Relaxed structures from a DFT study of SiH2Cl2 adsorbed on AlN(0001), with NH2 on three in four of the top Al atoms and NH3 on the rest

They can include metastable forms and reference structures, such as a clean host or a free molecule. Learned potentials proposed many of the starting structures, and made any amorphous part.

A slab (Al48Cl2H38N60Si), relaxed in r2SCAN+rVV10 with the first 57 atoms held:
149
Lattice="10.7517 0 0 -5.3759 9.3113 0 0 0 33" pbc="T T F"
H 1.787 0.009 5
H -0.886 1.552 5
H 1.786 3.095 5
H 7.163 3.113 5
H 4.49 4.656 5
H 1.787 6.216 5
H 7.163 6.199 5
H -0.885 7.759 5
H 1.787 9.303 5
N 7.169 0.002 6.022
N 4.48 1.552 6.023
N 9.854 1.552 6.022
N 1.793 3.106 6.022
N 7.169 3.103 6.022
N -0.896 4.656 6.023
N 4.478 4.656 6.022
N -3.583 6.209 6.023
N 1.793 6.206 6.022
N -0.897 7.76 6.023
N 4.48 7.759 6.023
N -3.583 9.31 6.023
Al 3.621 0.063 6.587
Al 0.896 1.552 6.617
Al 6.199 1.552 6.587
Al 3.62 3.041 6.587
Al -1.755 3.167 6.587
Al 0.823 4.656 6.587
Al 6.272 4.656 6.617
Al -1.755 6.144 6.587
Al 3.62 6.271 6.587
Al 0.896 7.76 6.617
Al 6.199 7.759 6.587
Al 3.621 9.248 6.587
N 3.584 0 8.482
N 8.96 0 8.482
N 0.896 1.552 8.482
N 6.272 1.552 8.482
N -1.792 3.104 8.482
N 3.584 3.104 8.482
N 0.896 4.656 8.482
N 6.272 4.656 8.482
N -1.792 6.207 8.482
N 3.584 6.207 8.482
N -4.48 7.759 8.482
N 0.896 7.759 8.482
Al 1.792 0 9.07
Al 7.168 0 9.07
Al -0.896 1.552 9.07
Al 4.48 1.552 9.07
Al 1.792 3.104 9.07
Al 7.168 3.104 9.07
Al -0.896 4.656 9.07
Al 4.48 4.656 9.07
Al -3.584 6.207 9.07
Al 1.792 6.207 9.07
Al -0.896 7.759 9.07
Al 4.48 7.759 9.07
N 1.791 0.006 10.948
N -0.889 1.552 10.947
N 7.164 3.109 10.947
N 7.163 6.204 10.947
N -0.891 7.758 10.948
N 1.788 9.306 10.947
N 4.478 1.553 10.957
N 1.79 3.103 10.954
N -0.894 4.657 10.957
N 4.481 4.654 10.954
N 1.792 6.21 10.954
N 4.479 7.757 10.956
Al 8.957 0.004 11.555
Al 0.898 1.553 11.582
Al 6.277 1.552 11.557
Al 3.579 3.107 11.573
Al 8.957 3.099 11.554
Al 0.901 4.658 11.571
Al 6.269 4.657 11.581
Al -1.797 6.212 11.557
Al 3.583 6.202 11.571
Al -4.474 7.762 11.557
Al 0.896 7.757 11.583
Al -1.793 9.304 11.56
N 8.957 0.006 13.43
N 6.278 1.551 13.434
N 8.955 3.099 13.431
N -1.803 6.211 13.435
N -4.473 7.768 13.435
N -1.79 9.299 13.439
N 0.899 1.554 13.462
N 3.577 3.1 13.462
N 0.896 4.663 13.459
N 6.268 4.657 13.461
N 3.59 6.204 13.46
N 0.896 7.756 13.464
Al 4.486 1.542 13.98
Al -0.908 4.654 13.972
Al 4.484 7.771 13.976
Al 1.798 0.007 14.072
Al 7.17 0.002 14.071
Al 9.854 1.551 14.067
Al 1.78 3.106 14.094
Al 7.17 3.104 14.066
Al 4.482 4.646 14.093
Al 1.799 6.216 14.092
Al 7.157 6.211 14.066
Al -0.893 7.748 14.074
N 1.875 0.077 15.933
N 4.511 1.438 15.916
N 9.877 1.495 15.926
N 1.645 3.147 15.94
N 7.184 3.135 15.935
N 4.514 4.515 15.937
N -0.999 4.66 15.911
N 7.05 6.236 15.925
N 1.905 6.3 15.938
N -0.872 7.628 15.935
N 4.537 7.848 15.913
N 1.729 9.308 15.929
H 5.349 0.896 16.199
H 3.642 0.962 16.218
H -0.084 2.058 16.24
H 6.285 3.545 16.204
H -1.882 4.194 16.188
H -0.978 5.647 16.223
H 5.379 7.338 16.229
H 1.806 8.335 16.229
H 4.577 8.849 16.189
H 1.083 0.571 16.33
H 7.137 2.202 16.331
H 4.573 2.369 16.328
H -0.207 4.134 16.287
H 6.996 5.301 16.311
H 3.689 7.428 16.297
H -0.049 8.063 16.337
H 7.881 0.448 16.4
H 9.079 1.934 16.37
H 1.79 4.035 16.399
H 3.699 4.148 16.407
H 2.623 5.748 16.387
H -2.891 6.635 16.385
H -1.637 8.116 16.388
H -3.543 8.48 16.381
H 2.013 2.408 16.523
H 4.959 5.201 16.532
H 1.088 6.335 16.531
H 8.721 2.699 18.502
H 7.502 4.851 18.46
Cl 5.886 2.529 19.066
Si 7.669 3.537 19.099
Cl 8.185 3.868 21.053

A slab (Al48Cl2H38N60Si), relaxed in r2SCAN+rVV10 with the first 57 atoms held:
149
Lattice="10.7517 0 0 -5.3759 9.3113 0 0 0 33" pbc="T T F"
H 1.787 0.009 5
H -0.886 1.552 5
H 1.786 3.095 5
H 7.163 3.113 5
H 4.49 4.656 5
H 1.787 6.216 5
H 7.163 6.199 5
H -0.885 7.759 5
H 1.787 9.303 5
N 7.169 0.002 6.022
N 4.48 1.552 6.023
N 9.854 1.552 6.022
N 1.793 3.106 6.022
N 7.169 3.103 6.022
N -0.896 4.656 6.023
N 4.478 4.656 6.022
N -3.583 6.209 6.023
N 1.793 6.206 6.022
N -0.897 7.76 6.023
N 4.48 7.759 6.023
N -3.583 9.31 6.023
Al 3.621 0.063 6.587
Al 0.896 1.552 6.617
Al 6.199 1.552 6.587
Al 3.62 3.041 6.587
Al -1.755 3.167 6.587
Al 0.823 4.656 6.587
Al 6.272 4.656 6.617
Al -1.755 6.144 6.587
Al 3.62 6.271 6.587
Al 0.896 7.76 6.617
Al 6.199 7.759 6.587
Al 3.621 9.248 6.587
N 3.584 0 8.482
N 8.96 0 8.482
N 0.896 1.552 8.482
N 6.272 1.552 8.482
N -1.792 3.104 8.482
N 3.584 3.104 8.482
N 0.896 4.656 8.482
N 6.272 4.656 8.482
N -1.792 6.207 8.482
N 3.584 6.207 8.482
N -4.48 7.759 8.482
N 0.896 7.759 8.482
Al 1.792 0 9.07
Al 7.168 0 9.07
Al -0.896 1.552 9.07
Al 4.48 1.552 9.07
Al 1.792 3.104 9.07
Al 7.168 3.104 9.07
Al -0.896 4.656 9.07
Al 4.48 4.656 9.07
Al -3.584 6.207 9.07
Al 1.792 6.207 9.07
Al -0.896 7.759 9.07
Al 4.48 7.759 9.07
N 1.791 0.007 10.946
N 7.162 6.203 10.946
N -0.889 7.757 10.946
N -0.892 1.548 10.951
N 4.481 1.554 10.959
N 1.787 3.103 10.951
N 7.169 3.108 10.952
N -0.894 4.654 10.957
N 4.484 4.651 10.951
N 1.794 6.213 10.951
N 4.478 7.759 10.957
N 1.788 9.31 10.952
Al 8.953 0.003 11.568
Al 0.895 1.554 11.582
Al 6.278 1.556 11.569
Al 3.576 3.106 11.568
Al 8.96 3.096 11.566
Al 0.903 4.661 11.565
Al 6.271 4.654 11.582
Al -1.798 6.211 11.552
Al 3.586 6.199 11.566
Al -4.474 7.763 11.552
Al 0.898 7.76 11.582
Al -1.792 9.304 11.554
N -1.783 3.095 13.45
N 0.903 4.674 13.449
N -1.805 6.211 13.427
N -4.47 7.768 13.427
N -1.788 9.297 13.43
N 0.895 1.555 13.461
N 6.275 1.564 13.454
N 3.564 3.098 13.453
N 6.271 4.654 13.461
N 3.6 6.192 13.45
N 0.897 7.759 13.461
N 3.572 9.307 13.452
Al 4.474 1.544 13.973
Al -0.898 4.664 13.965
Al 4.49 7.758 13.971
Al 1.8 0.004 14.062
Al 7.154 0.004 14.093
Al 9.858 1.538 14.088
Al 1.768 3.111 14.086
Al 7.18 3.114 14.09
Al 4.487 4.631 14.085
Al 1.811 6.224 14.079
Al 7.158 6.213 14.061
Al -0.896 7.747 14.063
N 1.871 0.114 15.919
N 7.004 0.051 15.937
N 9.884 1.385 15.932
N 4.419 1.47 15.904
N 1.578 3.17 15.929
N 7.302 3.224 15.935
N 4.538 4.442 15.928
N -0.938 4.746 15.896
N 7.038 6.236 15.923
N 1.955 6.361 15.917
N -0.866 7.637 15.929
N 4.585 7.754 15.902
H 1.018 0.576 16.232
H 5.2 0.881 16.221
H 3.51 1.037 16.177
H -1.835 4.347 16.203
H 7.082 5.271 16.246
H -0.877 5.749 16.17
H 5.42 7.192 16.175
H -0.031 8.127 16.25
H 4.696 8.727 16.212
H 4.521 2.42 16.272
H -0.158 4.193 16.264
H 3.713 7.362 16.27
H 7.163 0.911 16.439
H 9.049 1.091 16.417
H 7.952 2.625 16.422
H 1.787 4.038 16.402
H 3.681 4.192 16.402
H 2.607 5.75 16.388
H -2.929 6.685 16.381
H -1.622 8.143 16.376
H -3.508 8.546 16.422
H -0.369 2.081 16.471
H 1.88 2.396 16.506
H 6.443 3.318 16.461
H 5.054 5.096 16.501
H 1.141 6.479 16.506
H 1.962 8.572 16.473
H -2.016 5.915 18.442
Cl 0.671 6.614 19.225
Cl -1.954 8.708 19.157
Si -1.356 6.776 19.436
H -1.691 6.395 20.82

A slab (Al48Cl2H38N60Si), relaxed in r2SCAN+rVV10 with the first 57 atoms held:
149
Lattice="10.7517 0 0 -5.3759 9.3113 0 0 0 33" pbc="T T F"
H 1.787 0.009 5
H -0.886 1.552 5
H 1.786 3.095 5
H 7.163 3.113 5
H 4.49 4.656 5
H 1.787 6.216 5
H 7.163 6.199 5
H -0.885 7.759 5
H 1.787 9.303 5
N 7.169 0.002 6.022
N 4.48 1.552 6.023
N 9.854 1.552 6.022
N 1.793 3.106 6.022
N 7.169 3.103 6.022
N -0.896 4.656 6.023
N 4.478 4.656 6.022
N -3.583 6.209 6.023
N 1.793 6.206 6.022
N -0.897 7.76 6.023
N 4.48 7.759 6.023
N -3.583 9.31 6.023
Al 3.621 0.063 6.587
Al 0.896 1.552 6.617
Al 6.199 1.552 6.587
Al 3.62 3.041 6.587
Al -1.755 3.167 6.587
Al 0.823 4.656 6.587
Al 6.272 4.656 6.617
Al -1.755 6.144 6.587
Al 3.62 6.271 6.587
Al 0.896 7.76 6.617
Al 6.199 7.759 6.587
Al 3.621 9.248 6.587
N 3.584 0 8.482
N 8.96 0 8.482
N 0.896 1.552 8.482
N 6.272 1.552 8.482
N -1.792 3.104 8.482
N 3.584 3.104 8.482
N 0.896 4.656 8.482
N 6.272 4.656 8.482
N -1.792 6.207 8.482
N 3.584 6.207 8.482
N -4.48 7.759 8.482
N 0.896 7.759 8.482
Al 1.792 0 9.07
Al 7.168 0 9.07
Al -0.896 1.552 9.07
Al 4.48 1.552 9.07
Al 1.792 3.104 9.07
Al 7.168 3.104 9.07
Al -0.896 4.656 9.07
Al 4.48 4.656 9.07
Al -3.584 6.207 9.07
Al 1.792 6.207 9.07
Al -0.896 7.759 9.07
Al 4.48 7.759 9.07
N 1.791 0.007 10.946
N 7.162 6.203 10.946
N -0.889 7.757 10.946
N -0.892 1.548 10.952
N 4.481 1.554 10.958
N 1.787 3.102 10.951
N 7.169 3.108 10.952
N -0.894 4.654 10.958
N 4.484 4.651 10.951
N 1.794 6.212 10.951
N 4.478 7.759 10.958
N 1.788 9.31 10.951
Al 8.954 0.003 11.568
Al 0.896 1.553 11.584
Al 6.278 1.555 11.567
Al 3.576 3.107 11.567
Al 8.96 3.096 11.567
Al 0.903 4.66 11.566
Al 6.271 4.653 11.582
Al -1.798 6.211 11.551
Al 3.586 6.199 11.566
Al -4.473 7.763 11.553
Al 0.898 7.759 11.58
Al -1.792 9.304 11.553
N -1.804 6.21 13.426
N 3.599 6.193 13.45
N -4.47 7.768 13.428
N -1.789 9.298 13.429
N 0.897 1.553 13.464
N 6.275 1.563 13.452
N -1.783 3.094 13.451
N 3.565 3.099 13.452
N 0.903 4.674 13.451
N 6.271 4.653 13.461
N 0.898 7.758 13.459
N 3.572 9.307 13.453
Al 4.474 1.545 13.97
Al -0.898 4.663 13.967
Al 4.49 7.757 13.971
Al 1.801 0.003 14.066
Al 7.154 0.003 14.09
Al 9.859 1.537 14.092
Al 1.769 3.111 14.088
Al 7.179 3.112 14.09
Al 4.486 4.632 14.086
Al 1.812 6.224 14.081
Al 7.159 6.212 14.061
Al -0.895 7.746 14.056
N 1.879 0.089 15.93
N 6.998 0.055 15.935
N 9.89 1.384 15.934
N 4.422 1.483 15.903
N 1.583 3.168 15.929
N 7.296 3.217 15.933
N 4.533 4.445 15.928
N -0.949 4.748 15.896
N 7.046 6.238 15.922
N 1.946 6.371 15.919
N -0.869 7.659 15.928
N 4.583 7.751 15.902
H 1.04 0.573 16.246
H 5.213 0.907 16.219
H 3.522 1.04 16.183
H -1.85 4.355 16.202
H 7.065 5.273 16.249
H -0.885 5.743 16.183
H 5.417 7.191 16.177
H -0.036 8.175 16.216
H 4.694 8.725 16.213
H 4.514 2.439 16.26
H -0.179 4.196 16.281
H 3.713 7.359 16.271
H -1.634 8.194 16.326
H 7.176 0.92 16.422
H 9.06 1.101 16.433
H 7.957 2.639 16.43
H 1.766 4.041 16.404
H 3.67 4.205 16.397
H 2.583 5.758 16.407
H -2.91 6.666 16.38
H -3.552 8.501 16.395
H -0.349 2.075 16.467
H 1.888 2.405 16.518
H 6.443 3.32 16.468
H 5.048 5.096 16.505
H 1.128 6.501 16.498
H 1.974 8.581 16.468
H -2.274 7.069 18.55
H -0.34 8.616 18.622
Cl 0.284 5.826 19.054
Si -0.995 7.424 19.184
Cl -1.367 7.794 21.162

A slab (Al48Cl2H38N60Si), relaxed in r2SCAN+rVV10 with the first 57 atoms held:
149
Lattice="10.7517 0 0 -5.3759 9.3113 0 0 0 33" pbc="T T F"
H 1.787 0.009 5
H -0.886 1.552 5
H 1.786 3.095 5
H 7.163 3.113 5
H 4.49 4.656 5
H 1.787 6.216 5
H 7.163 6.199 5
H -0.885 7.759 5
H 1.787 9.303 5
N 7.169 0.002 6.022
N 4.48 1.552 6.023
N 9.854 1.552 6.022
N 1.793 3.106 6.022
N 7.169 3.103 6.022
N -0.896 4.656 6.023
N 4.478 4.656 6.022
N -3.583 6.209 6.023
N 1.793 6.206 6.022
N -0.897 7.76 6.023
N 4.48 7.759 6.023
N -3.583 9.31 6.023
Al 3.621 0.063 6.587
Al 0.896 1.552 6.617
Al 6.199 1.552 6.587
Al 3.62 3.041 6.587
Al -1.755 3.167 6.587
Al 0.823 4.656 6.587
Al 6.272 4.656 6.617
Al -1.755 6.144 6.587
Al 3.62 6.271 6.587
Al 0.896 7.76 6.617
Al 6.199 7.759 6.587
Al 3.621 9.248 6.587
N 3.584 0 8.482
N 8.96 0 8.482
N 0.896 1.552 8.482
N 6.272 1.552 8.482
N -1.792 3.104 8.482
N 3.584 3.104 8.482
N 0.896 4.656 8.482
N 6.272 4.656 8.482
N -1.792 6.207 8.482
N 3.584 6.207 8.482
N -4.48 7.759 8.482
N 0.896 7.759 8.482
Al 1.792 0 9.07
Al 7.168 0 9.07
Al -0.896 1.552 9.07
Al 4.48 1.552 9.07
Al 1.792 3.104 9.07
Al 7.168 3.104 9.07
Al -0.896 4.656 9.07
Al 4.48 4.656 9.07
Al -3.584 6.207 9.07
Al 1.792 6.207 9.07
Al -0.896 7.759 9.07
Al 4.48 7.759 9.07
N 1.791 0.007 10.946
N 7.162 6.203 10.946
N -0.889 7.757 10.946
N -0.892 1.549 10.952
N 4.48 1.554 10.958
N 1.787 3.103 10.951
N 7.169 3.108 10.951
N -0.894 4.654 10.958
N 4.483 4.651 10.951
N 1.794 6.212 10.951
N 4.478 7.759 10.957
N 1.788 9.31 10.951
Al 8.954 0.003 11.567
Al 0.896 1.554 11.583
Al 6.278 1.556 11.567
Al 3.576 3.107 11.567
Al 8.96 3.096 11.566
Al 0.903 4.661 11.566
Al 6.271 4.654 11.582
Al -1.798 6.211 11.552
Al 3.586 6.199 11.566
Al -4.474 7.763 11.553
Al 0.898 7.759 11.581
Al -1.793 9.305 11.553
N -1.805 6.212 13.426
N -4.47 7.769 13.427
N -1.79 9.298 13.429
N 0.896 1.554 13.462
N 6.275 1.564 13.452
N -1.783 3.095 13.451
N 3.564 3.1 13.453
N 0.902 4.675 13.451
N 6.27 4.654 13.46
N 3.598 6.193 13.451
N 0.898 7.759 13.46
N 3.573 9.308 13.451
Al 4.474 1.545 13.97
Al -0.899 4.664 13.967
Al 4.489 7.759 13.97
Al 1.801 0.004 14.065
Al 7.155 0.005 14.09
Al 9.859 1.538 14.089
Al 1.768 3.111 14.087
Al 7.179 3.113 14.089
Al 4.486 4.632 14.085
Al 1.81 6.225 14.083
Al 7.158 6.213 14.06
Al -0.896 7.748 14.06
N 1.875 0.094 15.928
N 7.007 0.055 15.931
N 9.886 1.383 15.933
N 4.42 1.475 15.901
N 1.579 3.168 15.93
N 7.296 3.222 15.934
N 4.535 4.445 15.928
N -0.948 4.747 15.896
N 7.046 6.239 15.923
N 1.946 6.365 15.923
N -0.867 7.649 15.927
N 4.581 7.755 15.901
H 1.031 0.569 16.243
H 5.206 0.893 16.217
H 3.519 1.036 16.182
H -1.847 4.352 16.202
H 7.071 5.273 16.246
H -0.884 5.747 16.178
H 5.415 7.196 16.178
H -0.033 8.149 16.235
H 4.69 8.73 16.209
H 4.517 2.427 16.266
H -0.174 4.195 16.275
H 3.709 7.364 16.27
H 7.159 0.915 16.435
H 9.048 1.098 16.418
H 7.947 2.63 16.427
H 1.774 4.041 16.4
H 3.674 4.199 16.397
H 2.594 5.755 16.402
H -2.9 6.665 16.368
H -1.625 8.169 16.356
H -3.542 8.506 16.395
H -0.362 2.078 16.469
H 1.886 2.403 16.514
H 6.437 3.321 16.46
H 5.047 5.101 16.503
H 1.129 6.487 16.506
H 1.957 8.576 16.473
H -2.297 7.012 18.551
Cl 0.249 5.77 19.113
Cl -0.348 9.072 19.12
Si -1.151 7.224 19.449
H -1.53 7.147 20.87

A slab (Al48Cl2H38N60Si), relaxed in r2SCAN+rVV10 with the first 57 atoms held:
149
Lattice="10.7517 0 0 -5.3759 9.3113 0 0 0 33" pbc="T T F"
H 1.787 0.009 5
H -0.886 1.552 5
H 1.786 3.095 5
H 7.163 3.113 5
H 4.49 4.656 5
H 1.787 6.216 5
H 7.163 6.199 5
H -0.885 7.759 5
H 1.787 9.303 5
N 7.169 0.002 6.022
N 4.48 1.552 6.023
N 9.854 1.552 6.022
N 1.793 3.106 6.022
N 7.169 3.103 6.022
N -0.896 4.656 6.023
N 4.478 4.656 6.022
N -3.583 6.209 6.023
N 1.793 6.206 6.022
N -0.897 7.76 6.023
N 4.48 7.759 6.023
N -3.583 9.31 6.023
Al 3.621 0.063 6.587
Al 0.896 1.552 6.617
Al 6.199 1.552 6.587
Al 3.62 3.041 6.587
Al -1.755 3.167 6.587
Al 0.823 4.656 6.587
Al 6.272 4.656 6.617
Al -1.755 6.144 6.587
Al 3.62 6.271 6.587
Al 0.896 7.76 6.617
Al 6.199 7.759 6.587
Al 3.621 9.248 6.587
N 3.584 0 8.482
N 8.96 0 8.482
N 0.896 1.552 8.482
N 6.272 1.552 8.482
N -1.792 3.104 8.482
N 3.584 3.104 8.482
N 0.896 4.656 8.482
N 6.272 4.656 8.482
N -1.792 6.207 8.482
N 3.584 6.207 8.482
N -4.48 7.759 8.482
N 0.896 7.759 8.482
Al 1.792 0 9.07
Al 7.168 0 9.07
Al -0.896 1.552 9.07
Al 4.48 1.552 9.07
Al 1.792 3.104 9.07
Al 7.168 3.104 9.07
Al -0.896 4.656 9.07
Al 4.48 4.656 9.07
Al -3.584 6.207 9.07
Al 1.792 6.207 9.07
Al -0.896 7.759 9.07
Al 4.48 7.759 9.07
N 1.79 0.006 10.944
N 7.164 6.202 10.947
N -0.888 7.758 10.944
N -0.893 1.548 10.953
N 4.482 1.555 10.958
N 1.789 3.103 10.95
N 7.163 3.106 10.951
N -0.895 4.654 10.953
N 4.483 4.657 10.951
N 1.792 6.211 10.955
N 4.479 7.76 10.959
N 1.792 9.308 10.954
Al 8.958 0.001 11.572
Al 0.898 1.554 11.581
Al 6.279 1.552 11.564
Al 3.579 3.111 11.566
Al 8.955 3.099 11.559
Al 0.899 4.656 11.566
Al 6.269 4.655 11.586
Al -1.795 6.21 11.553
Al 3.586 6.203 11.571
Al -4.473 7.761 11.557
Al 0.897 7.76 11.579
Al -1.794 9.304 11.55
N 3.576 3.107 13.448
N 8.954 3.1 13.434
N -1.791 6.213 13.425
N -4.467 7.765 13.43
N -1.792 9.301 13.42
N 6.278 1.544 13.458
N 0.9 1.556 13.458
N 0.893 4.664 13.451
N 6.268 4.654 13.465
N 3.591 6.203 13.457
N 0.901 7.766 13.463
N 3.574 9.308 13.466
Al 4.474 1.546 13.964
Al -0.908 4.657 13.982
Al 4.498 7.752 13.999
Al 1.8 0.006 14.064
Al 7.155 0.004 14.067
Al -0.893 1.561 14.073
Al 1.783 3.11 14.088
Al 7.173 3.108 14.096
Al 4.484 4.645 14.102
Al -3.578 6.206 14.06
Al 1.797 6.21 14.069
Al -0.895 7.76 14.063
N 1.915 0.118 15.915
N -0.786 1.49 15.91
N 4.394 1.517 15.877
N 1.652 3.206 15.927
N 7.221 3.194 15.931
N 4.513 4.541 15.941
N -0.996 4.682 15.915
N 7.1 6.244 15.914
N 1.918 6.346 15.906
N -0.861 7.697 15.903
N 4.725 7.768 15.924
H 8.402 0.175 15.999
H 2.085 8.124 16.019
N 2.047 9.185 16.021
H 3.479 1.067 16.131
H 5.609 7.222 16.118
H 0 2.079 16.19
H -1.89 4.225 16.186
H -0.986 5.663 16.234
H 4.871 8.741 16.228
H 1.118 0.599 16.319
H 5.118 0.984 16.346
H 4.455 2.466 16.252
H 6.325 3.475 16.323
H 1.781 4.123 16.333
H -0.216 4.157 16.316
H 7.087 5.305 16.305
H 2.72 5.904 16.335
H -2.856 6.688 16.357
H 0.002 7.868 16.402
H -1.545 8.239 16.415
H -3.415 8.56 16.433
H 7.536 2.433 16.517
H 3.701 4.247 16.463
H 5.077 5.138 16.528
H 3.99 7.391 16.514
H 9.235 1.727 16.57
H 2.026 2.516 16.564
H 1.154 6.316 16.567
Si 7.143 0.108 17.895
H 8.081 1.269 17.927
H 0.767 8.318 17.941
Cl 5.652 1.414 18.8
Cl 3.217 8.179 18.896
